Relaxed surfaces of Rb3BO3 (P21/c)

Miller indices refer to the conventional cell with roughly a = 6.7 Å, b = 9.4 Å, c = 10.7 Å, beta = 128.0°. A slab's termination, or an adsorbate's site, needn't be the most stable one. Unless it was free, the lattice is the bulk crystal's, which may come from another functional.

A (100) slab (8 B, 24 O and 24 Rb atoms), relaxed in r2SCAN:
56
Lattice="9.4357 0 0 0 10.7438 0 0 0 24.9022" pbc="T T F"
Rb 2.091 4.163 8.044
Rb 2.627 9.535 8.044
Rb 8.525 1.716 8.535
Rb 5.628 7.088 8.535
Rb 4.83 1.862 8.76
O 9.018 4.498 8.78
Rb 9.323 7.234 8.76
O 5.136 9.87 8.78
O 6.71 3.843 9.07
O 7.444 9.215 9.07
O 1.791 1.112 9.182
O 2.927 6.484 9.182
B 7.787 4.642 9.415
B 6.366 10.014 9.415
B 1.794 1.969 10.283
B 2.924 7.341 10.283
O 2.837 2.885 10.426
O 1.881 8.257 10.426
O 6.484 0.199 10.469
O 7.669 5.571 10.469
Rb 4.842 4.689 10.905
Rb 9.312 10.061 10.905
O 0.785 1.927 11.24
Rb 1.051 4.952 11.168
O 3.933 7.299 11.24
Rb 3.667 10.324 11.168
Rb 7.491 2.61 11.658
Rb 6.662 7.982 11.658
Rb 2.773 2.762 13.245
Rb 1.944 8.134 13.245
Rb 5.769 0.42 13.735
O 5.503 3.445 13.662
Rb 8.385 5.792 13.735
O 8.651 8.817 13.662
Rb 0.124 0.683 13.997
Rb 4.594 6.055 13.997
O 1.767 5.173 14.433
O 2.951 10.545 14.433
O 7.554 2.486 14.476
O 6.599 7.858 14.476
B 6.512 3.403 14.62
B 7.642 8.775 14.62
B 3.069 0.73 15.487
B 1.648 6.101 15.487
O 6.509 4.26 15.72
O 7.644 9.632 15.72
O 1.992 1.529 15.832
O 2.726 6.901 15.832
O 4.3 0.874 16.122
Rb 0.112 3.51 16.142
O 0.418 6.246 16.122
Rb 4.606 8.882 16.142
Rb 3.808 3.656 16.367
Rb 0.91 9.028 16.367
Rb 6.809 1.209 16.859
Rb 7.345 6.581 16.859

A (11-2) slab (12 B, 36 O and 36 Rb atoms), relaxed in r2SCAN:
84
Lattice="10.898 0 0 -4.2286 10.7889 0 0 0 29.2944" pbc="T T F"
Rb 2.978 9.761 8.032
Rb 0.149 7.446 8.593
Rb -3.043 10.705 8.706
O 2.859 7.041 8.87
O 7.574 1.36 9.046
Rb 9.249 3.563 8.976
Rb 3.897 4.531 8.984
Rb 5.664 7.716 9.091
O -2.517 7.79 9.332
O 1.921 2.534 9.598
O 7.342 5.619 9.629
O 5.111 10.574 9.623
B -2.469 6.463 9.777
B 8.471 0.834 9.958
B 2.786 7.475 10.193
O -1.296 5.99 10.401
B 2.86 1.997 10.472
O 1.916 8.524 10.512
O 2.873 0.625 10.725
Rb 6.568 3.47 11.014
Rb 5.617 0.376 11.17
O 3.757 2.82 11.159
Rb 1.224 4.673 11.211
O 3.589 6.892 11.173
O 8.477 1.352 11.251
Rb -1.301 8.84 11.482
Rb 0.21 0.97 11.727
Rb 4.213 9.488 12.266
Rb 6.745 6.993 12.506
Rb 4.061 4.858 13.14
Rb 1.384 7.749 13.173
Rb -1.335 5.303 13.394
Rb 3.019 1.104 13.527
O -3.462 9.575 13.469
O 0.548 2.965 13.611
O 6.775 4.406 13.593
Rb 8.317 2.164 13.801
O 1.346 5.17 14.106
O -1.744 7.972 14.086
O 1.9 10.694 14.057
B 1.408 3.794 14.323
B -2.581 9.038 14.41
B 6.809 4.929 14.885
B 2.821 10.173 14.971
O 2.329 3.274 15.238
O 5.972 5.995 15.209
O 2.883 8.798 15.188
Rb 0.14 1.015 15.494
O 7.91 0.214 15.683
O -2.547 9.561 15.701
Rb 5.438 2.075 15.768
O 7.691 4.393 15.825
Rb 5.564 8.664 15.901
Rb 2.844 6.219 16.122
Rb 0.167 9.11 16.155
Rb -2.517 6.975 16.789
Rb 0.016 4.48 17.028
Rb 8.247 2.209 17.567
Rb 5.529 5.127 17.812
O -0.02 1.826 18.043
O 4.7 0.358 18.135
Rb 2.84 2.803 18.125
O 0.64 7.076 18.121
Rb 3.004 9.295 18.084
Rb -2.339 10.498 18.281
O 5.584 2.554 18.569
B 5.597 1.182 18.822
O 2.313 5.444 18.782
O 5.525 7.977 18.894
B 1.443 6.493 19.102
B -0.014 2.345 19.337
B 6.697 7.505 19.517
O 6.537 0.644 19.697
O -0.883 3.394 19.671
O -3.114 8.349 19.665
O 6.746 6.178 19.963
O 0.883 1.818 20.249
Rb -1.435 6.252 20.203
Rb 0.332 9.437 20.31
Rb 5.878 10.404 20.319
O 1.37 6.927 20.424
Rb 7.271 3.262 20.588
Rb 4.079 6.522 20.701
Rb 1.25 4.207 21.262

A (012) slab (12 B, 36 O and 36 Rb atoms), relaxed in r2SCAN with the first 30 atoms held:
84
Lattice="6.7267 0 0 0.1241 20.6872 0 0 0 27.2999" pbc="T T F"
Rb 2.033 9.218 11.618
Rb 4.818 11.469 11.816
Rb 1.655 0.135 12.08
Rb 4.394 3.098 12.171
O 3.251 15.05 12.194
Rb 1.093 12.929 12.401
Rb 5.459 17.057 12.743
B 3.964 14.262 13.096
O 5.361 14.252 13.097
Rb 1.77 5.859 13.308
O 3.707 19.283 13.283
O 6.552 1.533 13.619
B 0.538 2.732 13.629
O 1.936 2.739 13.623
O 0.281 8.143 13.641
O 6.569 3.937 13.659
O 4.915 9.341 13.677
B 6.312 9.348 13.671
O 0.299 10.546 13.681
Rb 5.081 6.221 13.992
O 3.268 13.484 14.017
O 1.614 18.515 14.203
B 3.011 18.505 14.204
Rb 1.516 15.71 14.557
Rb 5.882 19.838 14.899
Rb 2.456 8.982 15.129
O 3.724 17.717 15.106
Rb 5.196 11.945 15.22
Rb 2.033 0.611 15.484
Rb 4.818 2.862 15.682
Rb 1.285 8.202 8.281
Rb 4.469 19.704 8.321
Rb 0.847 0.882 8.527
O 2.996 2.808 8.576
Rb 4.705 4.78 8.631
Rb 4.372 10.646 8.589
B 3.792 1.958 9.318
O 5.181 2.12 9.435
O 3.51 7.43 9.449
Rb 1.722 14.346 9.365
O 0.25 19.071 9.588
B 0.588 11.307 9.708
O 6.485 12.427 9.653
O 6.724 10.041 9.78
O 1.982 11.438 9.771
O 0.394 16.638 9.753
B 6.387 17.815 9.757
O 3.173 0.918 10.024
O 5.005 17.759 10.006
Rb 5.123 14.886 10.144
B 2.87 6.547 10.328
O 1.476 6.549 10.413
Rb 1.294 3.742 10.591
Rb 5.731 7.69 11.038
O 3.613 5.689 11.137
Rb 2.486 17.616 11.128
Rb 5.309 20.47 11.44
Rb 1.665 12.297 15.86
O 3.238 6.391 16.163
Rb 4.489 15.151 16.171
Rb 1.12 4.39 16.262
Rb 5.557 8.338 16.709
O 5.375 5.531 16.886
B 3.98 5.532 16.972
Rb 1.852 17.881 17.156
O 3.677 11.161 17.276
O 1.97 15.008 17.294
O 4.869 0.642 17.529
O 0.126 2.038 17.519
B 0.588 14.952 17.543
O 6.58 16.129 17.547
B 6.262 0.773 17.592
O 0.49 20.34 17.647
O 6.725 13.696 17.712
O 3.341 4.65 17.851
O 1.67 9.959 17.865
Rb 5.252 18.421 17.935
B 3.059 10.122 17.982
Rb 2.479 1.433 18.711
Rb 2.146 7.299 18.669
O 3.855 9.272 18.724
Rb 6.004 11.197 18.773
Rb 5.566 3.878 19.018
Rb 2.506 13.063 18.979

A (20-1) slab (16 B, 48 O and 48 Rb atoms), relaxed in r2SCAN:
112
Lattice="9.4357 0 0 0 18.1468 0 0 0 30.1851" pbc="T T F"
Rb 8.771 2.909 7.878
Rb 2.045 5.484 8.074
O 1.918 2.643 8.212
Rb 4.608 2.789 8.307
O 8.886 5.514 8.804
O 6.733 4.427 9.096
B 7.729 5.302 9.539
Rb 5.587 8.053 9.455
B 1.833 2.835 9.583
Rb 9.257 8.075 9.692
Rb 2.595 10.478 9.716
O 2.918 7.316 9.864
O 2.874 3.563 10.185
O 0.744 2.451 10.358
O 5.12 10.605 10.509
O 7.413 9.853 10.611
O 7.607 5.912 10.804
Rb 8.472 13.096 11.048
Rb 4.865 5.044 11.093
B 2.915 7.762 11.185
B 6.34 10.527 11.174
Rb 7.652 2.928 11.319
Rb 4.797 13.203 11.307
Rb 2.052 15.528 11.278
Rb 1.026 5.297 11.352
O 1.729 12.33 11.496
O 1.837 8.526 11.629
O 3.955 7.465 12.059
O 8.985 15.629 12.121
O 6.648 15.019 12.188
O 6.459 11.09 12.457
Rb 2.663 2.348 12.629
Rb 9.305 10.111 12.599
Rb 0.048 0.129 12.692
Rb 6.699 7.881 12.702
Rb 5.632 18.013 12.71
B 1.753 12.801 12.81
B 7.757 15.614 12.774
Rb 3.659 10.311 12.936
O 2.944 17.3 13.13
O 2.814 13.605 13.222
O 5.36 2.866 13.373
O 0.748 12.478 13.715
O 7.495 1.84 13.783
O 7.655 16.153 14.067
B 6.426 2.613 14.236
Rb 8.42 5.153 14.342
Rb 2.044 7.567 14.286
Rb 7.456 13.019 14.309
Rb 4.8 15.162 14.252
B 2.948 17.863 14.403
Rb 4.656 5.365 14.46
Rb 1.004 15.402 14.52
O 1.714 4.426 14.642
O 1.862 0.478 14.822
O 8.754 7.997 14.926
O 4.036 17.688 15.259
O 6.58 7.061 15.364
O 6.431 3.113 15.543
Rb 9.374 2.174 15.725
Rb 5.721 10.283 15.665
Rb 3.702 2.385 15.843
B 7.666 7.822 15.783
B 1.708 4.925 15.949
Rb 0.082 10.523 15.933
Rb 2.738 12.667 15.876
Rb 6.762 18.118 15.899
O 2.938 9.532 16.119
O 2.777 5.699 16.402
O 5.465 13.208 16.47
O 0.642 4.673 16.812
O 7.532 12.081 16.964
O 7.661 8.385 17.055
Rb 8.377 15.374 17.249
B 3.039 10.072 17.411
B 6.471 12.885 17.375
Rb 4.766 7.409 17.493
Rb 0.914 7.672 17.475
Rb 1.981 17.805 17.484
Rb 7.381 5.19 17.557
Rb 4.587 15.575 17.586
O 1.741 14.595 17.728
O 1.93 10.667 17.997
O 8.673 0.074 18.126
O 4.267 10.056 18.064
O 6.555 17.159 18.556
O 6.447 13.356 18.689
Rb 5.744 2.241 18.833
Rb 2.934 4.61 18.866
Rb 6.769 10.157 18.907
Rb 0.08 12.482 18.878
B 1.622 15.158 19.011
B 7.633 17.924 19
Rb 0.147 2.494 19.092
Rb 3.754 12.59 19.137
O 2.889 1.627 19.381
O 2.695 15.833 19.574
O 0.402 15.08 19.677
O 5.461 5.087 19.828
O 7.592 3.975 20
O 7.636 0.223 20.321
Rb 7.313 15.208 20.469
Rb 4.539 17.611 20.493
B 3.012 2.236 20.646
B 6.55 4.703 20.602
Rb 0.869 17.632 20.73
O 2.015 3.112 21.089
O 4.169 2.025 21.381
Rb 9.326 4.75 21.878
O 6.636 4.896 21.973
Rb 6.763 2.054 22.111
Rb 4.053 4.629 22.307

A (010) slab (8 B, 24 O and 24 Rb atoms), relaxed in r2SCAN with the first 30 atoms held:
56
Lattice="6.7267 0 0 0.1241 8.4755 0 0 0 34.8216" pbc="T T F"
Rb 1.655 0.386 12.718
Rb 5.196 8.089 12.668
O 0.299 6.112 13.313
Rb 2.033 3.687 13.679
O 4.915 5.615 14.411
B 6.312 5.612 14.402
O 3.583 0.853 14.615
Rb 5.758 2.554 14.771
Rb 2.456 6.792 15.333
O 0.281 5.091 15.489
O 1.49 1.377 15.693
B 2.887 1.374 15.702
Rb 5.459 7.924 16.425
O 3.6 1.874 16.791
Rb 1.77 3.852 17.436
Rb 5.081 4.624 17.386
O 3.251 6.601 18.03
Rb 1.392 0.551 18.397
B 3.964 7.101 19.12
O 5.361 7.098 19.128
O 6.569 3.384 19.333
Rb 4.394 1.683 19.489
Rb 1.093 5.921 20.051
O 3.268 7.622 20.207
B 0.538 2.863 20.42
O 1.936 2.86 20.411
Rb 4.818 4.789 21.142
O 6.552 2.363 21.509
Rb 5.196 8.089 22.104
Rb 1.655 0.386 22.154
Rb 5.695 5.187 7.999
O 3.498 6.29 8.828
Rb 0.92 0.391 9.239
B 4.087 7.15 9.728
O 6.538 3.334 9.835
O 5.485 7.338 9.766
Rb 4.22 1.816 10.09
Rb 1.46 5.614 10.531
O 3.286 7.8 10.677
B 0.424 2.798 10.967
O 1.81 2.756 11.063
Rb 4.956 4.878 11.674
O 6.363 2.299 12.008
O 0.487 6.177 22.814
Rb 1.895 3.598 23.148
O 5.04 5.719 23.758
B 6.427 5.677 23.855
O 3.565 0.676 24.145
Rb 5.391 2.861 24.29
Rb 2.631 6.659 24.732
O 0.313 5.141 24.987
O 1.366 1.137 25.055
B 2.764 1.325 25.094
Rb 5.931 8.084 25.583
O 3.353 2.185 25.994
Rb 1.156 3.289 26.823

A (100) slab (12 B, 36 O and 36 Rb atoms), relaxed in r2SCAN with the first 32 atoms held:
84
Lattice="9.4357 0 0 0 10.7438 0 0 0 30.2088" pbc="T T F"
Rb 7.358 2.611 11.646
Rb 6.796 7.982 11.646
Rb 2.64 2.761 13.257
Rb 2.078 8.133 13.257
O 5.337 3.4 13.766
O 8.816 8.772 13.766
Rb 5.704 0.421 13.888
Rb 8.449 5.793 13.888
Rb 0.025 0.713 13.994
Rb 4.693 6.084 13.994
O 7.514 2.605 14.407
O 6.64 7.977 14.407
O 1.718 5.201 14.473
O 3 10.573 14.473
B 6.427 3.444 14.636
B 7.727 8.816 14.636
B 3.009 0.69 15.573
B 1.709 6.062 15.573
O 6.435 4.305 15.736
O 7.718 9.677 15.736
O 1.922 1.529 15.802
O 2.796 6.901 15.802
Rb 9.411 3.421 16.215
Rb 4.743 8.793 16.215
Rb 3.732 3.713 16.321
Rb 0.986 9.085 16.321
O 4.098 0.734 16.443
O 0.62 6.106 16.443
Rb 6.796 1.373 16.952
Rb 7.358 6.745 16.952
Rb 2.078 1.523 18.563
Rb 2.64 6.895 18.563
Rb 2.069 4.169 8.039
Rb 2.648 9.541 8.039
Rb 8.511 1.724 8.541
Rb 5.642 7.096 8.541
Rb 4.81 1.868 8.747
O 8.988 4.515 8.744
Rb 9.344 7.24 8.747
O 5.165 9.887 8.744
O 6.684 3.847 9.058
O 7.469 9.219 9.058
O 1.783 1.092 9.199
O 2.935 6.464 9.199
B 7.763 4.648 9.394
B 6.39 10.02 9.394
B 1.762 1.974 10.28
B 2.956 7.346 10.28
O 2.806 2.886 10.432
O 1.912 8.258 10.432
O 6.501 0.199 10.452
O 7.652 5.571 10.452
Rb 4.789 4.709 10.882
Rb 9.365 10.081 10.882
O 0.719 1.965 11.204
Rb 0.984 4.952 11.156
O 3.999 7.337 11.204
Rb 3.734 10.324 11.156
O 8.716 2.169 19.005
O 5.437 7.541 19.005
Rb 5.702 4.554 19.053
Rb 8.452 9.926 19.053
Rb 0.071 4.796 19.327
Rb 4.647 10.168 19.327
O 6.63 1.248 19.777
O 2.934 3.935 19.757
O 7.524 6.62 19.777
O 1.784 9.307 19.757
B 7.674 2.16 19.929
B 6.479 7.532 19.929
B 3.046 4.858 20.815
B 1.672 10.23 20.815
O 7.652 3.042 21.01
O 6.501 8.414 21.01
O 2.751 0.287 21.151
O 1.967 5.659 21.151
Rb 4.626 2.266 21.462
O 4.27 4.99 21.465
Rb 0.092 7.637 21.462
O 0.448 10.362 21.465
Rb 0.924 2.41 21.667
Rb 3.793 7.782 21.667
Rb 6.787 5.337 22.17
Rb 7.366 10.708 22.17
